Relaxed structures from a DFT study of V8C7 (P4332)

They can include metastable forms and reference structures, such as a clean host or a free molecule. Learned potentials proposed many of the starting structures, and made any amorphous part.

A crystal (28 C and 32 V atoms), relaxed in rev-vdW-DF2:
60
Lattice="8.2931 0 0 0 8.2931 0 0 0 8.2931" pbc="T T T"
V 1.083 7.277 0.882
C 1.037 1.037 1.037
C 5.183 1.043 1.03
V 1.192 3.089 0.99
C 3.11 3.077 1.003
V 5.028 3.064 1.016
C 5.217 5.15 1.037
C 1.03 5.183 1.043
C 3.103 7.263 1.037
V 5.16 7.28 1.013
V 7.277 0.882 1.083
V 3.087 5.206 1.06
V 7.303 5.338 1.058
C 7.29 7.256 1.07
V 3.089 0.99 1.192
V 5.204 5.137 2.955
C 3.077 1.003 3.11
C 7.263 1.037 3.103
V 5.206 1.06 3.087
V 0.99 1.192 3.089
C 1.003 3.11 3.077
V 3.133 3.133 3.133
C 5.19 3.117 3.11
V 1.016 5.028 3.064
C 3.11 5.19 3.117
C 7.256 5.183 3.11
V 3.265 7.21 3.131
C 5.183 7.223 3.143
V 7.101 7.236 3.156
V 7.21 3.131 3.265
V 3.064 1.016 5.028
C 1.037 5.217 5.15
V 2.955 5.204 5.137
C 1.043 1.03 5.183
C 5.15 1.037 5.217
V 7.28 1.013 5.16
V 5.137 2.955 5.204
V 1.06 3.087 5.206
C 3.117 3.11 5.19
C 7.223 3.143 5.183
V 7.411 5.229 5.162
C 7.256 7.25 5.177
C 3.11 7.256 5.183
V 5.162 7.411 5.229
V 1.058 7.303 5.338
V 7.236 3.156 7.101
V 3.131 3.265 7.21
C 3.143 5.183 7.223
V 3.156 7.101 7.236
V 7.233 7.233 7.233
C 5.177 7.256 7.25
V 0.882 1.083 7.277
V 5.338 1.058 7.303
C 7.256 1.07 7.29
C 1.037 3.103 7.263
C 5.183 3.11 7.256
V 1.013 5.16 7.28
C 7.25 5.177 7.256
C 1.07 7.29 7.256
V 5.229 5.162 7.411
